Relaxed structures from a DFT study of interstitial H near the interface of SiO2 on Si0.75Ge0.25(001) strained to Si

They can include metastable forms and reference structures, such as a clean host or a free molecule. Learned potentials proposed many of the starting structures, and made any amorphous part.

A periodic cell (Ge20H7O69Si113, net moment 1 μB), relaxed in r2SCAN:
209
Lattice="10.8886 0 0 0 10.8886 0 0.5327 0.1803 30.2467" pbc="T T T"
O 2.812 8.208 0.146
O 8.326 2.72 0.243
Si 4.399 4.121 0.63
Si 1.653 7.112 0.587
Si 3.936 9.329 0.62
Si 1.282 1.295 0.702
Si 7.454 7.386 0.745
Si 9.144 9.109 0.733
Si 7.248 1.575 0.754
Si 9.44 3.792 0.829
Si 2.804 5.423 1.834
Si 5.584 8.212 1.927
Si 2.828 0.054 1.959
Si 5.68 2.779 2.046
Si 8.317 5.535 1.962
Si 0.094 8.214 1.96
Si 8.29 10.854 2.079
Si 0.049 2.626 2.168
Si 4.205 6.782 3.234
Si 4.212 1.416 3.32
Si 1.494 4.089 3.32
Si 1.475 9.566 3.332
Si 6.997 4.157 3.39
Si 9.698 6.816 3.369
Si 6.851 9.56 3.397
Si 9.614 1.284 3.495
Si 2.883 8.181 4.629
Si 2.87 2.773 4.707
Ge 5.518 5.449 4.727
Si 8.293 8.197 4.702
Ge 5.508 0.033 4.78
Si 8.316 2.756 4.76
Ge 0.133 5.43 4.766
Ge 0.13 10.841 4.825
Ge 1.542 6.87 6.114
Ge 6.912 6.857 6.124
Si 4.149 9.514 6.129
Ge 1.509 1.418 6.152
Ge 6.927 1.425 6.165
Si 4.176 4.094 6.158
Si 9.64 4.069 6.169
Si 9.6 9.513 6.17
Si 5.54 2.764 7.542
Si 8.238 5.42 7.485
Si 2.85 5.462 7.545
Si 0.132 8.222 7.497
Si 5.533 8.207 7.522
Si 2.844 10.888 7.522
Si 8.288 10.903 7.539
Si 11.006 2.751 7.564
H 10.751 5.706 7.92
Si 9.769 6.678 8.761
Si 4.207 1.364 8.868
Si 9.641 1.375 8.915
Si 1.525 4.063 8.918
Si 6.933 4.082 8.905
Si 4.205 6.833 8.907
Si 1.487 9.536 8.892
Si 6.946 9.511 8.884
Si 8.338 8.125 10.196
Si 2.907 2.72 10.27
Si 8.302 2.748 10.292
Ge 5.568 5.441 10.296
Si 2.853 8.202 10.274
Ge 5.55 10.888 10.267
Ge 10.999 10.869 10.3
Ge 11.044 5.366 10.357
Si 9.608 9.457 11.633
Ge 1.545 1.37 11.685
Ge 6.899 1.41 11.702
Si 9.646 4.044 11.74
Si 4.225 4.061 11.699
Ge 1.536 6.806 11.707
Ge 6.998 6.825 11.685
Si 4.175 9.561 11.682
Si 10.942 8.108 13.022
Si 5.571 8.229 12.993
Si 8.232 10.811 12.978
Si 11.051 2.705 13.067
Si 2.927 5.423 13.085
Si 8.332 5.427 13.114
Si 2.867 10.9 13.139
Si 5.545 2.778 13.166
Si 9.616 1.268 14.255
Si 1.431 9.428 14.326
Si 1.562 4.054 14.422
Si 4.29 6.878 14.378
Si 6.89 9.522 14.428
Si 6.98 4.126 14.517
Si 9.653 6.797 14.508
Si 4.191 1.416 14.565
Si 10.908 10.742 15.6
Si 8.386 2.64 15.702
Si 2.819 8.15 15.702
Ge 11.095 5.409 15.829
Si 8.279 8.218 15.812
Ge 5.779 5.734 15.86
Ge 5.589 10.914 15.905
Si 3.034 2.969 15.957
O 1.078 0.892 16.302
Si 10.082 3.612 16.989
Si 4.213 4.6 17.098
Si 1.821 6.574 17.131
Si 3.965 9.61 17.093
Si 9.425 9.753 17.108
Si 7.307 1.159 17.157
Si 0.817 2.004 17.453
O 2.327 2.618 17.458
Ge 6.947 7.181 17.511
O 3.029 5.601 17.663
O 8.375 10.902 17.661
H 3.032 10.537 17.793
H 9.642 3.975 18.348
O 5.02 3.98 18.368
O 1.113 7.224 18.445
O 9.993 8.965 18.433
O 6.809 2.014 18.455
Si 5.344 8.569 18.615
O 11.208 1.2 18.767
Si 6.327 3.409 19.12
O 7.553 4.478 19.16
O 9.602 6.414 19.2
Si 10.639 7.674 19.181
Si 8.019 6.031 19.389
O 5.937 9.863 19.46
O 4.753 7.54 19.76
Si 10.926 1.241 20.355
O 5.858 3.112 20.622
O 9.335 1.186 20.718
O 11.047 8.141 20.675
O 0.677 2.614 20.884
O 4.647 0.799 21.023
O 7.754 6.34 20.976
Si 5.641 10.418 20.96
O 0.706 10.784 20.981
O 3.263 2.988 21.236
Si 4.561 7.677 21.368
Si 4.717 2.355 21.473
O 1.588 4.98 21.624
Si 10.937 9.447 21.624
O 7.04 10.905 21.577
O 3.035 7.282 21.723
Si 8.597 0.265 21.844
Si 1.784 3.361 21.785
O 4.936 9.204 21.782
O 9.355 9.724 21.872
O 5.516 6.672 22.187
Si 7.015 6.12 22.408
Si 2.327 6.084 22.549
O 6.994 4.561 22.867
O 5.206 2.541 23.008
O 0.788 9.173 23.025
O 8.742 0.987 23.274
O 1.52 2.835 23.287
O 3.472 5.257 23.341
O 7.687 6.983 23.603
O 1.337 6.697 23.662
Si 6.206 3.515 23.835
H 1.972 3.243 24.033
Si 0.658 8.063 24.19
O 10.009 7.745 24.477
Si 8.092 1.221 24.727
O 7.208 2.576 24.685
O 5.343 4.385 24.895
Si 3.919 5.135 24.879
Si 8.572 7.229 24.936
O 7.188 10.812 25.136
O 2.748 4.22 25.539
O 1.342 8.605 25.531
O 4.036 6.593 25.553
O 8.708 5.821 25.743
O 9.32 1.444 25.754
O 7.956 8.379 25.906
O 5.437 8.844 25.939
Si 6.881 9.571 26.144
H 2.811 10.602 26.052
O 0.752 2.711 26.381
Si 4.539 7.68 26.646
Si 2.137 9.449 26.658
Si 2.028 3.587 26.84
Si 10.153 2.252 26.871
O 9.349 3.623 27.214
Si 8.96 5.202 27.219
O 3.249 8.424 27.285
O 3.107 2.636 27.572
O 5.277 4.174 27.647
O 6.923 10.203 27.642
O 1.623 4.808 27.809
O 5.399 6.854 27.754
O 1.097 9.987 27.778
O 10.174 6.05 27.911
O 5.365 1.466 27.958
O 10.351 1.214 28.106
O 7.595 5.373 28.06
Si 4.561 2.838 28.244
Si 6.012 5.464 28.326
Si 6.149 0.255 28.71
Si 0.572 5.558 28.776
Si 11.022 10.789 28.799
O 9.914 9.762 29.4
O 1.37 6.765 29.497
O 5.098 10.216 29.525
H 7.704 7.331 29.557
O 7.216 0.96 29.689
O 4.416 3.13 29.833
O 10.908 4.484 29.841
O 5.752 5.384 29.932
H 2.333 2.417 29.954
O 0.952 0.358 30.111

A periodic cell (Ge20H7O69Si113, net moment 1 μB), relaxed in r2SCAN:
209
Lattice="10.8886 0 0 0 10.8886 0 0.5327 0.1803 30.2467" pbc="T T T"
O 2.809 8.202 0.148
O 8.327 2.716 0.237
Si 4.412 4.114 0.628
Si 1.655 7.102 0.589
Si 3.934 9.32 0.624
Si 1.285 1.276 0.708
Si 9.146 9.098 0.741
Si 7.255 1.568 0.751
Si 9.445 3.78 0.832
Si 7.454 7.375 0.755
Si 2.817 5.413 1.826
Si 5.58 8.205 1.933
Si 2.826 0.035 1.972
Si 5.686 2.766 2.048
Si 8.323 5.523 1.966
Si 0.092 8.192 1.97
Si 8.295 10.851 2.078
Si 0.05 2.605 2.171
Si 4.195 6.778 3.243
Si 4.217 1.402 3.321
Si 1.514 4.069 3.299
Si 1.468 9.548 3.342
Si 7.003 4.147 3.393
Si 9.694 6.798 3.387
Si 6.851 9.562 3.39
Si 9.617 1.269 3.509
Si 2.875 2.756 4.701
Ge 5.509 5.431 4.722
Si 2.865 8.165 4.654
Si 8.277 8.193 4.704
Si 8.311 2.74 4.769
Ge 0.15 5.389 4.751
Ge 0.12 10.81 4.843
Ge 5.509 10.91 4.783
Ge 1.527 1.385 6.144
Ge 1.528 6.827 6.133
Ge 6.868 6.872 6.113
Si 4.15 9.503 6.134
Ge 6.931 1.406 6.173
Si 9.695 4.006 6.162
Si 4.184 4.072 6.154
Si 9.603 9.466 6.196
H 9.219 6.498 6.401
Si 8.413 5.522 7.43
Si 5.567 2.776 7.543
Si 2.87 5.447 7.54
Si 5.518 8.211 7.545
Si 11.014 8.16 7.548
Si 2.862 10.886 7.529
Si 8.296 10.887 7.546
Si 0.145 2.702 7.562
Si 4.203 1.397 8.869
Si 9.643 1.367 8.919
Si 1.518 4.07 8.895
Si 6.975 4.124 8.87
Si 4.196 6.833 8.918
Si 9.687 6.812 8.937
Si 1.493 9.53 8.887
Si 6.921 9.538 8.898
Si 8.297 8.173 10.239
Si 2.893 2.746 10.271
Si 8.312 2.771 10.275
Ge 5.588 5.449 10.283
Ge 11.024 5.402 10.298
Si 2.853 8.212 10.283
Ge 5.533 10.92 10.271
Ge 11.004 10.866 10.301
Ge 1.542 1.379 11.683
Ge 6.902 1.435 11.693
Si 4.232 4.077 11.692
Si 9.663 4.066 11.714
Ge 1.528 6.802 11.69
Ge 6.98 6.837 11.707
Si 9.605 9.484 11.656
Si 4.174 9.576 11.687
Si 10.941 8.109 13.016
Si 5.562 8.245 13.005
Si 8.232 10.841 12.987
Si 11.048 2.722 13.057
Si 2.928 5.44 13.076
Si 8.342 5.437 13.103
Si 2.866 10.912 13.139
Si 5.547 2.791 13.162
Si 9.614 1.295 14.26
Si 1.426 9.437 14.32
Si 1.565 4.065 14.412
Si 4.278 6.895 14.382
Si 6.888 9.54 14.43
Si 6.984 4.141 14.51
Si 9.653 6.806 14.507
Si 4.193 1.428 14.563
Si 10.904 10.756 15.593
Si 8.382 2.659 15.71
Si 2.812 8.166 15.707
Ge 11.099 5.418 15.823
Si 8.277 8.229 15.808
Si 3.033 2.981 15.95
Ge 5.778 5.747 15.851
Ge 5.587 10.926 15.909
O 1.081 0.897 16.299
Si 10.086 3.624 16.989
Si 4.214 4.609 17.089
Si 1.821 6.582 17.129
Si 3.963 9.621 17.099
Si 9.425 9.763 17.104
Si 7.306 1.169 17.159
Si 0.818 2.011 17.448
O 2.326 2.629 17.451
Ge 6.945 7.189 17.506
O 3.034 5.613 17.657
O 8.376 10.912 17.659
H 3.034 10.547 17.805
O 5.022 3.985 18.358
H 9.659 3.993 18.351
O 1.112 7.224 18.445
O 9.999 8.975 18.426
O 6.808 2.017 18.462
Si 5.345 8.574 18.616
O 11.207 1.209 18.763
Si 6.325 3.416 19.117
O 7.554 4.484 19.152
O 9.598 6.425 19.196
Si 10.639 7.681 19.177
Si 8.016 6.037 19.385
O 5.943 9.866 19.459
O 4.761 7.543 19.763
Si 10.925 1.248 20.352
O 5.853 3.127 20.619
O 9.336 1.192 20.718
O 11.048 8.148 20.671
O 0.675 2.622 20.88
O 4.651 0.806 21.015
O 7.751 6.34 20.972
Si 5.643 10.424 20.957
O 0.706 10.791 20.976
O 3.262 2.989 21.237
Si 4.566 7.683 21.371
Si 4.718 2.36 21.469
O 1.592 4.985 21.619
Si 10.938 9.453 21.62
O 7.042 10.911 21.577
O 3.041 7.285 21.725
Si 8.598 0.27 21.843
Si 1.782 3.366 21.783
O 4.938 9.212 21.781
O 9.357 9.728 21.868
O 5.522 6.681 22.196
Si 7.019 6.122 22.409
Si 2.329 6.087 22.547
O 6.995 4.562 22.87
O 5.209 2.541 23.004
O 0.79 9.179 23.02
O 8.743 0.986 23.277
O 1.513 2.842 23.284
O 3.471 5.258 23.342
O 7.704 6.98 23.6
O 1.335 6.7 23.655
Si 6.208 3.514 23.835
H 1.968 3.246 24.031
Si 0.665 8.07 24.185
O 10.017 7.759 24.487
Si 8.091 1.217 24.729
O 7.207 2.573 24.686
O 5.343 4.382 24.895
Si 3.918 5.13 24.88
Si 8.582 7.228 24.936
O 7.189 10.806 25.139
O 2.748 4.211 25.538
O 1.365 8.611 25.518
O 4.033 6.586 25.559
O 8.726 5.819 25.739
O 9.319 1.438 25.757
O 7.955 8.371 25.908
O 5.437 8.836 25.939
Si 6.881 9.563 26.145
H 2.821 10.607 26.072
O 0.756 2.697 26.385
Si 4.54 7.673 26.649
Si 2.144 9.447 26.661
Si 2.031 3.577 26.841
Si 10.155 2.242 26.874
O 9.356 3.618 27.215
Si 8.968 5.196 27.216
O 3.253 8.42 27.291
O 3.112 2.629 27.574
O 5.282 4.166 27.646
O 6.921 10.192 27.645
O 1.625 4.798 27.809
O 5.4 6.847 27.757
O 1.089 9.971 27.773
O 10.178 6.041 27.918
O 5.368 1.458 27.959
O 7.6 5.37 28.049
O 10.35 1.202 28.109
Si 4.566 2.831 28.244
Si 6.018 5.457 28.323
Si 6.15 0.246 28.712
Si 0.576 5.548 28.779
Si 11.022 10.776 28.799
O 9.917 9.751 29.409
O 1.374 6.756 29.498
O 5.098 10.212 29.532
H 7.708 7.319 29.566
O 7.22 0.951 29.69
O 4.425 3.123 29.833
O 10.918 4.475 29.848
O 5.769 5.373 29.929
H 2.349 2.404 29.972
O 0.965 0.343 30.104

A periodic cell (Ge20H7O69Si113, net moment 1 μB), relaxed in r2SCAN:
209
Lattice="10.8886 0 0 0 10.8886 0 0.5327 0.1803 30.2467" pbc="T T T"
O 2.815 8.213 0.144
O 8.325 2.724 0.238
Si 4.399 4.132 0.62
Si 1.654 7.121 0.586
Si 3.937 9.333 0.621
Si 1.283 1.286 0.696
Si 7.246 1.58 0.749
Si 7.449 7.389 0.741
Si 9.138 9.115 0.724
Si 9.445 3.791 0.821
Si 2.815 5.434 1.832
Si 8.322 5.537 1.948
Si 5.581 8.215 1.933
Si 2.826 0.053 1.967
Si 5.669 2.782 2.039
Si 0.09 8.233 1.955
Si 8.287 10.858 2.075
Si 0.052 2.618 2.162
Si 4.201 6.79 3.249
Si 4.209 1.414 3.323
Si 1.515 4.08 3.294
Si 1.468 9.578 3.343
Si 6.989 4.167 3.37
Si 9.696 6.827 3.352
Si 6.853 9.564 3.395
Si 9.616 1.277 3.492
Si 2.864 2.773 4.716
Si 8.296 2.75 4.732
Ge 0.154 5.43 4.715
Ge 5.538 5.465 4.733
Si 2.863 8.186 4.652
Si 8.294 8.198 4.699
Ge 5.509 0.035 4.782
Ge 0.126 10.855 4.858
Si 4.206 4.085 6.141
Si 9.631 4.096 6.078
Ge 1.538 6.833 6.123
Ge 6.929 6.87 6.14
Si 4.131 9.536 6.13
Ge 6.941 1.414 6.168
Ge 1.476 1.462 6.187
Si 9.616 9.475 6.177
Si 5.558 2.761 7.543
Si 8.306 5.437 7.486
Si 2.895 5.452 7.526
Si 5.522 8.221 7.524
Si 11.009 8.152 7.527
Si 2.821 10.91 7.544
Si 8.289 10.863 7.532
Si 10.826 2.907 7.747
H 9.859 3.854 8.581
Si 4.212 1.373 8.873
Si 1.595 4.088 8.925
Si 6.982 4.072 8.882
Si 4.222 6.827 8.908
Si 9.675 6.765 8.868
Si 1.497 9.498 8.886
Si 6.924 9.521 8.894
Si 9.618 1.284 8.954
Si 8.316 8.142 10.209
Si 2.928 2.727 10.285
Si 8.311 2.717 10.298
Ge 5.6 5.426 10.28
Ge 11.053 5.408 10.286
Si 2.87 8.191 10.282
Ge 11.017 10.819 10.312
Ge 5.549 10.904 10.277
Ge 1.545 1.367 11.677
Ge 6.893 1.425 11.721
Si 4.244 4.072 11.704
Si 9.681 4.053 11.692
Ge 1.525 6.807 11.698
Ge 6.992 6.824 11.694
Si 9.6 9.453 11.656
Si 4.181 9.565 11.683
Si 10.945 8.107 13.03
Si 5.571 8.232 12.998
Si 8.231 10.821 12.988
Si 11.054 2.715 13.052
Si 2.927 5.436 13.075
Si 8.355 5.422 13.09
Si 2.871 10.903 13.136
Si 5.544 2.784 13.183
Si 9.62 1.282 14.25
Si 1.433 9.435 14.325
Si 1.572 4.054 14.412
Si 4.286 6.884 14.379
Si 6.894 9.523 14.432
Si 6.996 4.133 14.509
Si 9.658 6.79 14.506
Si 4.191 1.417 14.571
Si 10.911 10.754 15.594
Si 8.392 2.647 15.704
Si 2.819 8.158 15.705
Ge 11.106 5.407 15.823
Ge 5.787 5.739 15.85
Si 8.285 8.215 15.809
Ge 5.593 10.915 15.908
Si 3.037 2.971 15.956
O 1.082 0.9 16.3
Si 10.088 3.618 16.988
Si 4.223 4.601 17.089
Si 1.828 6.575 17.128
Si 3.967 9.614 17.097
Si 9.431 9.756 17.1
Si 7.312 1.161 17.155
Si 0.82 2.01 17.452
O 2.328 2.627 17.458
Ge 6.949 7.184 17.507
O 3.043 5.608 17.655
O 8.379 10.902 17.656
H 3.036 10.542 17.799
H 9.653 3.988 18.347
O 5.029 3.982 18.361
O 1.119 7.217 18.446
O 10.007 8.97 18.423
O 6.817 2.014 18.456
Si 5.35 8.573 18.615
O 11.209 1.202 18.764
Si 6.335 3.412 19.115
O 7.561 4.482 19.155
O 9.604 6.422 19.197
Si 10.645 7.677 19.175
Si 8.021 6.036 19.383
O 5.944 9.868 19.459
O 4.765 7.544 19.764
Si 10.929 1.248 20.351
O 5.866 3.119 20.618
O 9.34 1.197 20.718
O 11.051 8.147 20.669
O 0.684 2.621 20.875
O 4.649 0.807 21.017
O 7.751 6.346 20.969
Si 5.645 10.428 20.956
O 0.708 10.791 20.979
O 3.27 3 21.229
Si 4.568 7.687 21.37
Si 4.722 2.363 21.466
O 1.593 4.989 21.616
Si 10.937 9.453 21.617
O 7.042 10.92 21.574
O 3.041 7.293 21.722
Si 8.6 0.273 21.84
Si 1.79 3.369 21.776
O 4.941 9.215 21.782
O 9.355 9.729 21.862
O 5.523 6.686 22.197
Si 7.021 6.129 22.405
Si 2.33 6.093 22.542
O 6.998 4.57 22.866
O 5.21 2.548 23.002
O 0.784 9.18 23.02
O 8.747 0.987 23.275
O 1.525 2.843 23.278
O 3.475 5.265 23.334
O 7.708 6.99 23.594
O 1.336 6.702 23.653
Si 6.21 3.522 23.83
H 1.977 3.252 24.024
Si 0.665 8.071 24.185
O 10.021 7.755 24.496
Si 8.094 1.226 24.724
O 7.212 2.583 24.68
O 5.345 4.391 24.891
Si 3.921 5.142 24.872
Si 8.579 7.236 24.935
O 7.187 10.819 25.136
O 2.749 4.226 25.53
O 4.036 6.598 25.55
O 1.368 8.614 25.516
O 8.71 5.827 25.742
O 9.321 1.447 25.754
O 7.954 8.384 25.903
O 5.435 8.85 25.932
Si 6.88 9.576 26.14
H 2.82 10.614 26.066
O 0.753 2.719 26.375
Si 4.542 7.685 26.641
Si 2.145 9.454 26.656
Si 2.03 3.595 26.831
Si 10.156 2.257 26.867
O 9.352 3.628 27.212
Si 8.964 5.207 27.216
O 3.255 8.429 27.287
O 3.109 2.642 27.562
O 5.283 4.178 27.64
O 6.917 10.205 27.64
O 5.406 6.859 27.746
O 1.629 4.816 27.801
O 1.091 9.98 27.77
O 10.177 6.054 27.912
O 5.363 1.472 27.959
O 10.36 1.22 28.103
O 7.601 5.376 28.06
Si 4.56 2.846 28.237
Si 6.018 5.469 28.319
Si 6.148 0.259 28.708
Si 0.576 5.56 28.773
Si 11.022 10.789 28.791
O 9.906 9.77 29.392
O 1.371 6.767 29.5
O 5.098 10.225 29.53
H 7.693 7.34 29.554
O 7.218 0.964 29.685
O 4.406 3.146 29.824
O 10.916 4.479 29.833
H 2.34 2.405 29.949
O 5.758 5.391 29.924
O 0.959 0.346 30.104

A periodic cell (Ge20H7O69Si113, net moment 1 μB), relaxed in r2SCAN:
209
Lattice="10.8886 0 0 0 10.8886 0 0.5327 0.1803 30.2467" pbc="T T T"
O 2.797 8.198 0.137
O 8.321 2.711 0.242
Si 4.402 4.111 0.634
Si 1.65 7.096 0.59
Si 3.925 9.313 0.611
Si 1.28 1.276 0.715
Si 9.14 9.101 0.743
Si 7.246 1.565 0.756
Si 9.442 3.77 0.837
Si 7.456 7.371 0.752
Si 2.808 5.409 1.84
Si 5.567 8.193 1.91
Si 2.828 0.034 1.967
Si 8.327 5.521 1.966
Si 0.092 8.198 1.962
Si 5.682 2.768 2.053
Si 8.281 10.847 2.087
Si 0.041 2.594 2.186
Si 4.208 6.768 3.245
Si 4.207 1.408 3.322
Si 1.494 4.07 3.317
Si 1.478 9.538 3.336
Si 7.007 4.144 3.395
Si 9.696 6.812 3.378
Si 6.808 9.561 3.372
Si 9.606 1.256 3.526
Si 2.89 8.166 4.644
Si 2.868 2.76 4.707
Ge 5.539 5.443 4.737
Si 8.256 8.203 4.669
Ge 5.498 0.028 4.782
Si 8.318 2.751 4.784
Ge 0.147 5.422 4.764
Ge 0.136 10.797 4.84
Ge 1.581 6.819 6.132
Ge 6.944 6.846 6.137
H 10.001 7.742 6.118
Si 4.158 9.5 6.137
Ge 1.52 1.387 6.154
Ge 6.929 1.407 6.172
Si 4.2 4.069 6.152
Si 9.67 4.063 6.178
Si 9.576 9.47 6.17
Si 5.553 2.754 7.549
Si 2.899 5.434 7.548
Si 8.309 5.436 7.514
Si 11.014 8.126 7.522
Si 5.546 8.195 7.525
Si 2.852 10.87 7.534
Si 11.019 2.725 7.555
Si 8.286 10.895 7.559
Si 4.19 1.38 8.873
Si 9.649 1.369 8.92
Si 1.522 4.068 8.892
Si 6.957 4.085 8.895
Si 4.22 6.829 8.916
Si 9.648 6.792 8.887
Si 1.497 9.517 8.903
Si 6.916 9.533 8.899
Si 8.3 8.165 10.227
Si 2.887 2.739 10.273
Si 8.306 2.747 10.291
Ge 5.586 5.438 10.296
Ge 11.012 5.407 10.27
Si 2.868 8.197 10.283
Ge 5.528 10.912 10.274
Ge 11.005 10.86 10.301
Ge 1.541 1.373 11.685
Ge 6.898 1.417 11.705
Si 4.226 4.068 11.696
Si 9.663 4.066 11.704
Ge 1.522 6.793 11.677
Ge 6.985 6.831 11.705
Si 9.603 9.474 11.65
Si 4.177 9.566 11.693
Si 10.943 8.103 13.011
Si 5.566 8.236 13.007
Si 8.23 10.825 12.991
Si 11.045 2.721 13.052
Si 2.918 5.432 13.072
Si 8.344 5.431 13.102
Si 2.865 10.904 13.14
Si 5.542 2.782 13.165
Si 9.612 1.29 14.255
Si 1.424 9.43 14.319
Si 1.561 4.057 14.414
Si 4.274 6.886 14.378
Si 6.889 9.528 14.437
Si 6.983 4.135 14.508
Si 9.655 6.8 14.506
Si 4.19 1.419 14.566
Si 10.901 10.752 15.59
Si 8.379 2.651 15.707
Si 2.809 8.159 15.705
Ge 11.097 5.411 15.824
Ge 5.775 5.739 15.848
Si 8.279 8.219 15.812
Ge 5.585 10.917 15.911
Si 3.03 2.973 15.951
O 1.078 0.891 16.299
Si 10.082 3.617 16.988
Si 4.213 4.602 17.089
Si 1.82 6.575 17.129
Si 3.96 9.613 17.099
Si 9.425 9.757 17.103
Si 7.304 1.162 17.159
Si 0.814 2.005 17.448
O 2.322 2.623 17.452
Ge 6.942 7.181 17.506
O 3.034 5.607 17.657
O 8.375 10.905 17.658
H 3.03 10.54 17.803
H 9.652 3.985 18.349
O 5.022 3.979 18.357
O 1.111 7.217 18.446
O 10.002 8.971 18.426
O 6.809 2.012 18.461
Si 5.342 8.567 18.616
O 11.205 1.204 18.765
Si 6.325 3.41 19.117
O 7.552 4.478 19.156
O 9.596 6.422 19.196
Si 10.638 7.676 19.177
Si 8.014 6.032 19.386
O 5.938 9.86 19.459
O 4.757 7.537 19.764
Si 10.922 1.243 20.352
O 5.85 3.12 20.618
O 9.332 1.187 20.717
O 11.046 8.142 20.671
O 0.671 2.616 20.883
O 4.646 0.8 21.016
O 7.749 6.336 20.974
Si 5.639 10.419 20.957
O 0.702 10.786 20.978
O 3.258 2.986 21.236
Si 4.563 7.677 21.372
Si 4.714 2.355 21.469
O 1.587 4.98 21.624
Si 10.933 9.448 21.619
O 7.037 10.907 21.577
O 3.038 7.28 21.727
Si 8.594 0.264 21.841
Si 1.779 3.361 21.784
O 4.934 9.207 21.781
O 9.351 9.722 21.865
O 5.519 6.677 22.197
Si 7.016 6.117 22.41
Si 2.326 6.083 22.551
O 6.992 4.558 22.868
O 5.204 2.538 23.004
O 0.783 9.174 23.021
O 8.741 0.979 23.275
O 1.514 2.834 23.286
O 3.468 5.253 23.346
O 7.7 6.974 23.603
O 1.333 6.697 23.66
Si 6.204 3.51 23.834
H 1.969 3.239 24.032
Si 0.659 8.066 24.187
O 10.013 7.752 24.49
Si 8.087 1.212 24.727
O 7.204 2.568 24.683
O 5.342 4.378 24.896
Si 3.916 5.125 24.883
Si 8.577 7.224 24.94
O 7.183 10.802 25.135
O 2.748 4.203 25.541
O 1.356 8.612 25.52
O 4.031 6.581 25.562
O 8.719 5.817 25.749
O 9.314 1.433 25.756
O 7.95 8.37 25.909
O 5.431 8.835 25.941
Si 6.876 9.562 26.145
H 2.815 10.606 26.076
O 0.749 2.694 26.381
Si 4.535 7.672 26.651
Si 2.137 9.445 26.663
Si 2.024 3.572 26.841
Si 10.149 2.239 26.872
O 9.347 3.612 27.215
Si 8.957 5.19 27.223
O 3.245 8.417 27.291
O 3.1 2.624 27.582
O 5.262 4.17 27.649
O 6.917 10.196 27.642
O 1.614 4.795 27.805
O 5.395 6.849 27.761
O 1.084 9.969 27.777
O 10.164 6.031 27.935
O 5.365 1.462 27.959
O 10.346 1.202 28.108
O 7.586 5.359 28.055
Si 4.555 2.83 28.249
Si 6.005 5.456 28.328
Si 6.143 0.247 28.71
Si 0.568 5.535 28.786
Si 11.018 10.778 28.801
O 9.909 9.757 29.412
O 1.367 6.742 29.505
O 5.086 10.21 29.521
H 7.719 7.312 29.561
O 7.21 0.946 29.696
O 4.419 3.119 29.839
O 10.922 4.454 29.854
O 5.753 5.374 29.934
H 2.339 2.414 29.986
O 0.961 0.347 30.104
